Relaxed structures from a DFT study of an O vacancy near the interface of amorphous HfO2 on amorphous InGaZn4O7

They can include metastable forms and reference structures, such as a clean host or a free molecule. Learned potentials proposed many of the starting structures, and made any amorphous part.

A periodic cell (Ga11Hf40In11O156Zn44), relaxed in r2SCAN:
262
Lattice="11 0 0 0 11 0 0 0 26.5684" pbc="T T T"
O 4.389 8.559 0.143
O 10.928 7.064 0.532
O 2.948 6.419 0.663
O 9.71 9.451 0.825
In 1.439 2.468 0.865
O 6.75 8.929 0.942
Zn 7.327 7.068 1.136
Zn 0.139 10.748 1.067
O 6.161 5.509 1.294
O 1.898 9.947 1.303
Zn 5.861 1.763 1.473
O 1.259 4.435 1.494
Zn 2.874 8.328 1.493
O 5.15 10.946 1.501
In 7.987 10.462 1.599
O 10.825 1.527 2.009
Zn 4.42 5.951 2.008
Zn 3.304 0.025 2.162
O 7.779 1.421 2.232
Zn 10.149 7.87 2.189
O 2.588 1.812 2.493
O 5.316 3.248 2.534
Zn 5.53 9.099 2.57
O 8.858 4.1 2.672
Zn 6.879 4.325 2.714
Ga 9.264 2.337 2.769
O 8.399 7.233 2.779
O 4.221 7.755 2.878
Zn 1.425 5.139 3.254
O 3.413 5.383 3.617
O 0.077 6.495 3.634
O 7.03 9.951 3.587
Zn 0.944 1.814 3.74
In 3.697 3.184 3.774
O 10.247 9.156 3.883
O 3.962 10.532 4
In 9.002 5.69 4.136
Zn 5.753 0.22 4.408
O 9.924 1.857 4.501
O 1.67 3.499 4.457
O 2.162 8.334 4.54
Zn 8.199 8.708 4.516
O 7.041 4.869 4.618
Ga 3.569 6.993 4.645
Zn 10.133 10.918 4.715
Ga 0.378 7.933 4.769
O 5.01 2.041 5.034
O 1.237 0.275 5.117
Ga 2.707 10.002 5.182
Zn 6.347 3.352 5.516
O 8.253 7.179 5.681
O 5.03 7.37 5.7
O 10.033 4.949 5.872
Zn 1.032 4.662 5.952
Zn 9.541 3.052 6.111
Zn 6.497 6.125 6.119
O 8.863 10.338 6.072
O 2.377 6.083 6.252
O 5.967 10.825 6.398
O 0.083 7.922 6.584
Ga 1.145 1.332 6.677
O 7.75 2.394 6.724
Zn 5.33 8.96 6.746
Zn 4.647 1.314 6.79
Ga 7.672 0.478 6.905
O 5.331 4.486 6.911
O 3.233 9.449 6.906
O 0.42 2.98 6.973
In 9.447 6.546 7.344
O 2.822 1.103 7.424
Zn 10.176 9.55 7.359
Zn 3.678 5.271 7.502
Zn 1.968 7.663 7.564
O 0.048 0.289 7.75
O 7.616 5.509 7.991
In 6.601 3.616 8.438
O 6.308 8.316 8.364
O 5.188 2.017 8.545
Ga 2.625 10.443 8.49
O 7.702 0.252 8.72
Zn 0.569 3.873 8.774
O 10.625 5.566 8.816
O 9.386 8.391 8.758
O 2.542 4.141 8.913
O 3.445 6.888 8.864
O 1.432 9.07 8.914
Zn 3.276 2.359 9.216
Zn 4.593 8.353 9.424
Zn 5.767 0.487 9.543
Ga 0.183 0.921 9.488
In 6.679 6.428 9.617
O 4.169 10.251 9.621
In 7.695 9.326 9.771
O 1.991 0.77 9.855
O 10.622 2.586 9.921
O 5.289 4.883 10.089
In 10.867 8.931 10.327
Zn 8.301 1.338 10.438
O 7.353 3.077 10.497
In 3.227 5.5 10.464
Ga 10.176 5.901 10.541
O 10.043 10.924 10.496
O 6.031 8.019 10.882
O 8.323 6.118 10.975
O 3.941 2.145 11.11
O 6.914 10.978 11.056
O 0.446 7.099 11.191
Zn 5.522 3.318 11.361
In 3.288 0.044 11.517
O 8.928 8.842 11.511
Zn 8.313 4.271 11.754
O 10.308 4.534 11.816
Zn 10.649 2.612 11.884
O 1.557 9.856 12.027
O 2.173 4.672 12.171
O 3.653 6.937 12.182
Zn 1.989 7.983 12.193
Zn 9.258 10.563 12.349
Zn 2.616 2.77 12.429
Ga 5.132 8.018 12.504
O 9.057 1.543 12.566
Zn 8.151 7.453 12.602
O 4.612 9.796 12.669
Zn 6.324 10.781 12.861
Zn 0.429 5.589 13.082
O 0.94 1.906 13.178
O 5.017 4.051 13.161
O 3.535 1.073 13.545
O 6.345 1.636 13.598
Zn 3.423 5.332 13.579
O 6.335 7.04 13.57
Zn 0.96 10.9 13.631
O 8.063 4.071 13.719
O 9.533 6.625 13.778
O 1.339 7.272 13.889
O 7.303 9.467 13.926
Ga 8.053 2.221 13.973
Zn 6.344 5.067 14.073
O 10.14 10.041 14.053
Zn 10.612 8.155 14.314
Hf 4.729 2.366 14.591
O 2.924 3.423 14.646
Zn 3.979 10.466 14.662
O 10.855 4.375 14.758
O 4.443 8.559 15.029
Hf 1.049 2.857 15.082
O 2.029 10.101 15.138
Hf 9.159 5.386 15.383
O 3.185 6.029 15.444
Hf 8.505 10.135 15.411
Hf 2.503 7.968 15.515
O 8.352 1.221 15.574
Hf 6.375 7.871 15.584
O 7.126 5.877 15.726
O 8.566 8.038 15.924
O 4.858 0.887 16.03
O 0.338 1.269 15.978
O 5.212 3.888 15.98
O 0.513 8.236 16.177
O 8.315 3.784 16.355
O 6.699 9.745 16.505
O 1.828 3.427 16.937
Hf 3.423 4.632 16.879
O 9.824 10.062 16.896
Hf 0.928 10.496 16.932
O 5.351 6.983 17.148
O 9.848 5.967 17.205
Hf 8.863 2.117 17.424
O 2.731 8.707 17.39
Hf 6.636 4.681 17.461
Hf 10.016 7.972 17.481
Hf 5.827 0.165 17.623
O 2.048 0.69 18.031
O 10.27 3.465 18.207
O 2.877 6.029 18.282
O 10.364 0.967 18.38
O 7.286 2.958 18.404
O 4.835 4.262 18.434
O 7.718 0.514 18.462
Hf 0.99 2.283 18.542
Hf 4.074 7.718 18.484
O 0.203 9.372 18.694
O 4.855 9.824 18.729
O 7.668 5.832 18.801
O 8.604 8.611 18.838
O 5.155 1.499 19.178
Hf 9.559 5.112 19.263
O 2.281 3.679 19.448
O 0.303 6.829 19.372
Hf 9.402 10.501 19.467
O 5.604 7.386 19.88
Hf 4.185 3.22 20.085
Hf 1.822 5.559 20.143
Hf 7.628 7.644 20.302
Hf 7.202 2.019 20.352
O 2.862 7.535 20.412
Hf 1.057 8.688 20.36
Hf 4.358 10.888 20.427
O 8.645 3.648 20.451
O 2.414 10.228 20.463
O 0.674 1.926 20.554
O 8.969 1.084 20.695
O 10.956 4.628 20.757
O 8.996 6.391 20.963
O 10.903 10.297 21.031
O 5.894 3.414 21.115
O 6.226 0.394 21.237
O 3.402 1.555 21.155
O 3.628 5.024 21.189
O 8.404 9.462 21.185
Hf 10.046 2.654 21.552
Hf 4.721 7.335 21.717
Hf 1.616 0.608 21.835
O 4.68 9.436 21.826
O 10.968 7.961 22.058
O 6.702 8.004 22.175
O 1.436 5.949 22.281
Hf 10.21 5.845 22.516
O 7.811 2.445 22.605
O 5.801 5.859 22.637
Hf 6.522 10.057 22.736
Hf 9.863 9.807 22.8
O 10.851 1.097 22.907
O 1.791 3.273 22.986
Hf 6.584 4.036 22.998
O 1.746 9.669 22.984
O 10.309 3.872 23.178
Hf 3.008 4.696 23.163
O 3.542 7.218 23.356
O 8.292 5.441 23.462
Hf 1.51 7.691 23.503
O 8.271 10.843 23.491
O 4.655 3.47 23.633
O 2.321 0.97 23.789
O 8.834 8.222 23.761
O 5.738 0.55 24.117
Hf 7.109 7.057 24.108
Hf 0.58 2.405 24.47
O 10.928 6.656 24.456
O 6.019 8.843 24.497
Hf 7.758 1.437 24.657
O 10.829 9.574 24.656
Hf 4.064 1.861 24.841
Zn 9.178 4.062 24.915
O 2.437 5.633 24.872
O 9.559 2.022 25.049
O 7.223 3.519 24.959
Hf 1.867 10.387 25.047
O 5.587 6.049 25.227
O 2.152 8.357 25.303
Hf 3.902 7.103 25.503
O 2.43 2.844 25.622
O 0.013 4.032 25.73
Hf 9.839 8.071 25.651
O 3.705 10.985 25.707
O 8.162 7.002 25.911
O 0.803 0.836 26.026
Hf 5.561 10.113 26.102
O 7.319 0.267 26.253
O 5.187 2.513 26.326
Zn 5.932 4.346 26.278
Hf 1.09 5.591 26.441

A periodic cell (Ga11Hf40In11O156Zn44), relaxed in r2SCAN:
262
Lattice="11 0 0 0 11 0 0 0 26.5684" pbc="T T T"
O 4.378 8.616 0.139
O 10.938 7.112 0.547
O 2.948 6.472 0.662
In 1.469 2.502 0.859
O 6.769 8.968 0.909
O 9.714 9.493 0.866
Zn 7.344 7.11 1.119
Zn 0.157 10.776 1.064
O 6.181 5.55 1.313
Zn 5.906 1.792 1.423
O 1.281 4.469 1.481
Zn 2.862 8.363 1.465
O 1.864 9.962 1.491
O 5.17 10.979 1.521
In 7.989 10.51 1.581
O 10.864 1.563 2.03
Zn 4.433 6.017 1.968
Zn 3.329 0.055 2.162
Zn 10.172 7.926 2.18
O 7.807 1.44 2.312
O 2.634 1.856 2.482
Zn 5.543 9.14 2.513
O 5.409 3.245 2.567
O 8.915 4.125 2.674
Zn 6.937 4.368 2.695
Ga 9.307 2.36 2.78
O 8.432 7.255 2.783
O 4.245 7.8 2.875
Zn 1.484 5.177 3.222
O 3.465 5.417 3.607
O 0.129 6.516 3.644
O 7.062 9.951 3.572
Zn 0.995 1.843 3.727
In 3.753 3.213 3.738
O 10.271 9.181 3.906
O 4.014 10.582 4.008
In 9.063 5.712 4.125
Zn 5.816 0.244 4.374
O 1.737 3.528 4.441
O 9.977 1.883 4.516
Zn 8.224 8.693 4.462
O 7.112 4.883 4.616
Ga 3.632 7.042 4.612
O 2.206 8.36 4.566
Zn 10.156 10.945 4.723
Ga 0.419 7.963 4.764
O 5.054 2.065 5.025
O 1.29 0.298 5.098
Ga 2.762 10.033 5.167
Zn 6.395 3.364 5.478
O 8.304 7.2 5.676
O 5.079 7.388 5.698
Zn 1.074 4.695 5.916
O 10.078 4.97 5.865
Zn 9.591 3.076 6.112
Zn 6.557 6.149 6.094
O 8.913 10.401 6.107
O 2.412 6.106 6.24
O 6.046 10.845 6.369
Ga 1.205 1.355 6.648
O 0.115 7.942 6.572
O 7.801 2.43 6.729
Zn 5.403 8.989 6.732
Zn 4.707 1.291 6.759
O 0.488 3.004 6.922
O 5.396 4.522 6.865
O 3.336 9.492 6.874
Ga 7.713 0.513 6.955
In 9.502 6.58 7.343
O 2.881 1.126 7.395
Zn 3.742 5.295 7.444
Zn 10.226 9.582 7.365
Zn 2.019 7.672 7.541
O 0.106 0.329 7.717
O 7.672 5.528 7.971
O 6.385 8.342 8.338
In 6.625 3.66 8.414
O 5.283 2.026 8.463
Ga 2.703 10.464 8.456
Zn 0.693 3.9 8.713
O 9.416 8.414 8.741
O 7.742 0.295 8.765
O 2.662 4.132 8.815
O 10.71 5.565 8.758
O 3.521 6.894 8.819
O 1.477 9.114 8.805
Zn 3.365 2.359 9.196
Zn 4.666 8.349 9.417
Ga 0.273 0.949 9.456
In 6.798 6.465 9.609
O 4.227 10.238 9.584
Zn 5.711 0.642 9.739
O 2.079 0.781 9.838
O 10.735 2.627 9.833
In 7.713 9.375 9.785
O 5.41 4.89 10.019
In 10.962 8.962 10.285
Zn 8.306 1.363 10.431
O 7.41 3.125 10.414
In 3.349 5.49 10.405
O 10.139 10.902 10.404
Ga 10.357 5.899 10.517
O 6.052 7.981 10.849
O 8.478 6.122 10.895
O 4.229 1.976 10.97
O 0.582 7.149 11.009
O 6.933 10.993 11.117
Zn 5.604 3.36 11.367
O 8.938 8.879 11.495
In 3.339 10.913 11.509
Zn 8.458 4.263 11.646
Zn 10.829 2.664 11.788
O 10.448 4.572 11.798
O 2.451 4.425 11.936
O 1.601 9.746 11.924
O 3.706 6.85 12.113
Zn 2.016 7.86 12.183
Zn 9.409 10.637 12.244
O 9.114 1.62 12.313
Zn 2.829 2.568 12.368
Zn 8.31 7.385 12.529
Ga 5.161 7.921 12.552
O 4.728 9.716 12.599
O 1.051 1.777 12.954
Zn 6.383 10.786 12.957
O 5.137 3.969 13.181
O 3.756 0.95 13.413
O 6.552 7.027 13.415
Zn 0.307 5.22 13.535
O 8.188 4.124 13.588
Zn 3.373 5.089 13.554
Zn 1.051 10.822 13.646
O 6.575 1.608 13.823
O 1.355 7.066 13.806
Ga 8.297 2.286 13.882
Zn 6.455 5.098 13.934
O 9.529 6.641 13.917
O 10.197 9.965 13.881
Zn 10.748 8.114 14.333
O 7.152 9.588 14.308
O 2.923 3.158 14.431
Zn 4.071 10.259 14.592
Hf 4.817 2.244 14.676
O 4.512 8.208 14.746
Hf 1.103 2.663 14.943
O 2.18 9.71 14.868
O 9.376 1.599 15.219
Hf 9.15 5.309 15.412
O 3.122 5.739 15.409
Hf 2.567 7.692 15.408
Hf 8.749 10.32 15.381
Hf 6.48 7.88 15.531
O 1.018 0.851 15.562
O 7.219 5.909 15.619
O 4.752 0.677 16.008
O 5.072 3.753 16.06
O 8.477 8.348 16.115
O 0.644 7.936 16.174
O 8.144 3.763 16.252
O 7.529 0.484 16.516
O 10.263 10.007 16.622
O 1.691 3.369 16.764
Hf 1.325 10.278 16.859
O 5.361 6.586 17.03
O 5.875 9.117 17.026
Hf 3.327 4.619 17.093
O 9.786 6.031 17.145
O 2.893 8.789 17.182
Hf 8.695 2.072 17.258
Hf 6.539 4.72 17.409
Hf 10.112 8.046 17.488
Hf 5.831 0.083 17.66
O 1.931 0.731 18.056
O 10.19 3.52 18.093
Hf 4.44 7.929 18.197
O 10.14 1.033 18.292
O 2.927 6.224 18.274
O 7.21 2.893 18.364
Hf 0.866 2.316 18.508
O 4.83 4.284 18.5
O 0.332 9.409 18.653
O 7.645 5.823 18.751
O 8.735 8.683 18.917
O 7.495 0.332 18.984
O 4.712 9.893 18.964
O 5.061 1.497 19.203
O 2.284 3.799 19.183
Hf 9.518 5.113 19.21
O 0.258 6.863 19.311
Hf 9.345 10.616 19.576
O 5.612 7.434 19.835
Hf 4.152 3.229 20.086
Hf 1.817 5.677 20.063
Hf 7.181 2 20.341
Hf 7.635 7.706 20.298
O 8.615 3.657 20.417
Hf 1.054 8.776 20.383
O 0.612 2.002 20.515
O 2.747 7.572 20.576
O 2.371 10.32 20.558
Hf 4.33 10.976 20.554
O 10.927 4.679 20.733
O 8.967 1.136 20.849
O 8.957 6.421 20.939
O 5.858 3.424 21.11
O 10.857 10.35 21.06
O 3.306 1.672 21.19
O 3.528 4.99 21.177
O 8.323 9.529 21.282
O 6.14 0.517 21.423
Hf 10.003 2.748 21.574
Hf 4.665 7.39 21.672
Hf 1.56 0.717 21.847
O 4.679 9.452 21.896
O 10.929 7.996 22.066
O 6.684 7.993 22.164
O 1.381 5.957 22.305
Hf 10.194 5.904 22.475
O 5.709 5.887 22.633
O 7.806 2.527 22.668
Hf 6.562 10.047 22.727
O 10.817 1.161 22.948
Hf 9.857 9.871 22.852
O 1.705 3.265 22.965
Hf 6.513 4.076 22.976
O 1.633 9.725 23.005
Hf 2.928 4.691 23.137
O 10.272 3.95 23.205
O 8.245 5.493 23.433
O 3.536 7.284 23.358
Hf 1.507 7.716 23.473
O 4.596 3.489 23.633
O 8.257 10.892 23.561
O 2.34 1.001 23.789
O 8.808 8.274 23.786
Hf 7.084 7.08 24.1
O 5.704 0.592 24.229
Hf 0.52 2.471 24.498
O 10.927 6.719 24.472
O 6.026 8.89 24.508
Hf 7.732 1.515 24.657
O 10.768 9.666 24.728
Hf 4.044 1.891 24.856
Zn 9.118 4.15 24.904
O 2.432 5.681 24.86
O 7.165 3.587 24.973
Hf 1.828 10.434 25.009
O 9.523 2.098 25.104
O 5.574 6.112 25.251
O 2.127 8.414 25.292
Hf 3.889 7.164 25.476
O 2.379 2.913 25.597
Hf 9.83 8.097 25.646
O 10.963 4.11 25.74
O 3.647 0.03 25.77
O 8.17 6.996 25.909
O 0.797 0.877 26.053
Hf 5.543 10.184 26.072
O 7.27 0.393 26.318
Zn 5.896 4.404 26.275
O 5.102 2.601 26.374
Hf 1.08 5.634 26.417

A periodic cell (Ga11Hf40In11O156Zn44, charge +1, net moment 1 μB), relaxed in r2SCAN:
262
Lattice="11 0 0 0 11 0 0 0 26.5684" pbc="T T T"
O 4.379 8.585 0.077
O 10.925 7.101 0.546
O 2.94 6.43 0.634
In 1.472 2.503 0.86
O 6.733 8.948 0.933
O 9.695 9.474 0.889
Zn 7.319 7.095 1.138
Zn 0.103 10.792 1.074
O 1.886 9.981 1.218
O 6.158 5.532 1.316
Zn 2.864 8.355 1.424
Zn 5.862 1.782 1.479
O 1.246 4.463 1.471
O 5.16 10.961 1.506
In 7.959 10.481 1.611
O 10.839 1.56 2.026
Zn 4.402 5.975 1.982
Zn 3.303 0.035 2.122
Zn 10.14 7.889 2.201
O 7.773 1.43 2.278
O 2.605 1.825 2.482
Zn 5.51 9.12 2.55
O 5.345 3.25 2.578
O 8.871 4.107 2.672
Zn 6.894 4.346 2.716
Ga 9.27 2.343 2.78
O 8.394 7.235 2.796
O 4.189 7.781 2.842
Zn 1.429 5.148 3.233
O 3.414 5.396 3.604
O 0.081 6.494 3.645
O 7.021 9.938 3.596
Zn 0.953 1.815 3.737
In 3.705 3.189 3.775
O 10.246 9.154 3.911
O 3.957 10.535 3.976
In 9.019 5.682 4.136
Zn 5.75 0.214 4.404
O 1.681 3.505 4.44
O 9.926 1.849 4.513
Zn 8.188 8.674 4.489
O 7.068 4.845 4.634
Ga 3.581 7.012 4.609
O 2.164 8.331 4.556
Zn 10.12 10.915 4.731
Ga 0.379 7.93 4.781
O 5.004 2.029 5.049
O 1.254 0.273 5.106
Ga 2.722 10.001 5.175
Zn 6.355 3.327 5.505
O 8.261 7.165 5.687
O 5.043 7.359 5.672
Zn 1.034 4.652 5.939
O 10.041 4.926 5.869
Zn 9.546 3.033 6.119
Zn 6.507 6.11 6.104
O 8.876 10.344 6.11
O 2.375 6.064 6.262
O 5.981 10.809 6.395
O 0.085 7.905 6.593
Ga 1.169 1.306 6.672
O 7.755 2.374 6.75
Zn 5.351 8.941 6.735
Zn 4.664 1.282 6.801
Ga 7.67 0.457 6.943
O 0.441 2.953 6.949
O 5.35 4.468 6.907
O 3.269 9.448 6.893
In 9.464 6.523 7.336
O 2.841 1.087 7.432
Zn 10.174 9.526 7.375
Zn 3.692 5.244 7.474
Zn 1.986 7.633 7.558
O 0.1 0.244 7.748
O 7.646 5.464 7.984
O 6.34 8.289 8.338
In 6.604 3.588 8.436
Ga 2.661 10.42 8.491
O 5.223 1.973 8.552
Zn 0.626 3.832 8.745
O 7.691 0.213 8.76
O 10.691 5.533 8.761
O 3.494 6.854 8.846
O 9.404 8.356 8.783
O 2.595 4.096 8.899
O 1.481 9.034 8.901
Zn 3.319 2.315 9.234
Zn 4.627 8.328 9.42
Ga 0.233 0.887 9.479
Zn 5.776 0.471 9.624
In 6.716 6.401 9.589
O 4.199 10.219 9.625
In 7.703 9.285 9.804
O 2.036 0.74 9.871
O 10.644 2.551 9.863
O 5.351 4.832 10.071
In 10.927 8.901 10.325
In 3.297 5.468 10.437
Zn 8.308 1.291 10.452
O 7.383 3.035 10.465
Ga 10.256 5.859 10.486
O 10.088 10.866 10.455
O 6.054 7.958 10.847
O 8.399 6.061 10.907
O 4.04 2.069 11.113
O 6.946 10.929 11.13
O 0.482 7.071 11.153
Zn 5.582 3.289 11.393
O 8.931 8.822 11.548
In 3.321 10.974 11.557
Zn 8.387 4.208 11.682
Zn 10.711 2.573 11.823
O 10.374 4.5 11.766
O 1.582 9.771 11.994
O 2.235 4.619 12.075
O 3.719 6.851 12.145
Zn 2.06 7.914 12.165
Zn 9.359 10.561 12.296
Zn 2.671 2.706 12.352
O 9.094 1.512 12.489
Zn 8.298 7.305 12.533
Ga 5.181 7.933 12.522
O 4.707 9.714 12.612
O 1.01 1.79 13.004
Zn 0.535 5.451 13.05
Zn 6.375 10.74 12.962
O 5.126 4.03 13.184
O 6.54 7.077 13.474
O 3.627 0.887 13.582
O 6.411 1.627 13.647
O 8.143 4.027 13.635
Zn 3.467 5.188 13.583
Zn 1.07 10.846 13.688
O 1.402 7.11 13.808
Ga 8.134 2.189 13.943
O 9.555 6.583 13.864
Zn 6.453 5.101 13.976
O 10.169 9.894 13.976
O 2.957 3.253 14.343
Zn 10.739 8.03 14.342
O 7.06 9.687 14.485
Hf 4.766 2.277 14.638
Zn 4.078 10.236 14.612
O 10.893 4.171 14.656
O 4.48 8.246 14.824
Hf 1.173 2.692 14.976
O 2.13 9.797 14.994
Hf 9.235 5.183 15.319
Hf 8.801 10.17 15.423
O 8.664 1.246 15.485
O 3.105 5.782 15.456
Hf 2.564 7.737 15.456
O 7.225 5.844 15.627
Hf 6.472 7.82 15.585
O 0.733 0.919 15.672
O 4.934 0.719 16.024
O 5.094 3.758 16.071
O 8.459 8.229 16.122
O 0.615 7.932 16.175
O 8.208 3.699 16.308
O 1.884 3.313 16.801
O 10.176 9.916 16.811
Hf 1.251 10.305 16.915
Hf 3.413 4.663 17.118
O 9.79 5.918 17.092
O 5.351 6.557 17.051
O 5.867 9.09 17.087
O 2.861 8.781 17.24
Hf 8.785 2.106 17.446
Hf 6.609 4.722 17.405
Hf 10.145 7.883 17.532
Hf 5.729 0.036 17.7
O 7.735 0.273 17.989
O 2.095 0.688 18.048
O 10.379 0.961 18.226
O 10.241 3.451 18.189
Hf 4.418 7.907 18.232
O 2.966 6.243 18.348
Hf 0.994 2.275 18.481
O 7.29 2.94 18.477
O 4.901 4.286 18.526
O 7.681 5.873 18.749
O 0.386 9.312 18.738
O 8.754 8.645 18.885
O 4.655 9.915 19.008
O 2.318 3.828 19.21
Hf 9.559 5.133 19.214
O 0.168 6.685 19.183
O 5.215 1.499 19.262
Hf 9.488 10.531 19.428
O 5.603 7.447 19.853
Hf 4.152 3.303 20.112
Hf 1.792 5.679 20.088
Hf 7.656 7.689 20.278
O 8.93 1.213 20.442
O 0.677 2.011 20.487
Hf 7.145 2.162 20.457
O 8.61 3.77 20.521
Hf 1.151 8.892 20.511
Hf 4.392 0.018 20.619
O 2.733 7.58 20.632
O 2.418 10.415 20.645
O 10.953 4.648 20.744
O 8.987 6.433 20.949
O 10.838 10.415 21.023
O 3.393 1.723 21.225
O 5.833 3.543 21.163
O 3.511 4.981 21.217
O 8.35 9.556 21.199
O 6.275 0.479 21.344
Hf 10.04 2.752 21.502
Hf 4.697 7.407 21.709
Hf 1.597 0.823 21.908
O 4.731 9.48 21.919
O 10.954 7.981 22.031
O 6.731 7.989 22.148
O 1.372 5.914 22.318
Hf 10.176 5.881 22.5
O 7.76 2.509 22.598
O 5.736 5.916 22.652
Hf 6.664 10.018 22.693
O 10.781 1.17 22.899
O 1.677 3.135 22.892
Hf 9.94 9.863 22.861
Hf 6.516 4.112 23.039
O 1.523 9.712 22.995
Hf 2.863 4.6 23.149
O 10.258 3.914 23.17
O 3.551 7.322 23.373
O 8.256 5.484 23.475
Hf 1.514 7.681 23.479
O 8.32 10.914 23.507
O 4.582 3.503 23.651
O 2.334 0.947 23.843
O 8.836 8.289 23.766
Hf 7.107 7.103 24.122
O 5.728 0.617 24.187
Hf 0.478 2.437 24.514
O 10.91 6.721 24.457
O 6.099 8.912 24.484
Hf 7.715 1.47 24.661
O 2.398 5.669 24.818
O 10.75 9.708 24.781
Hf 4.058 1.878 24.872
Zn 9.118 4.129 24.908
O 7.173 3.548 24.978
O 9.511 2.084 25.096
Hf 1.831 10.404 25.112
O 5.596 6.086 25.241
O 2.1 8.371 25.294
Hf 3.889 7.107 25.468
O 2.372 2.927 25.561
O 10.957 4.107 25.705
Hf 9.833 8.115 25.668
O 3.683 0.025 25.765
O 8.163 7.035 25.921
O 0.782 0.902 26.059
Hf 5.559 10.156 26.073
O 7.309 0.32 26.281
Zn 5.905 4.379 26.3
O 5.112 2.577 26.385
Hf 1.069 5.63 26.416
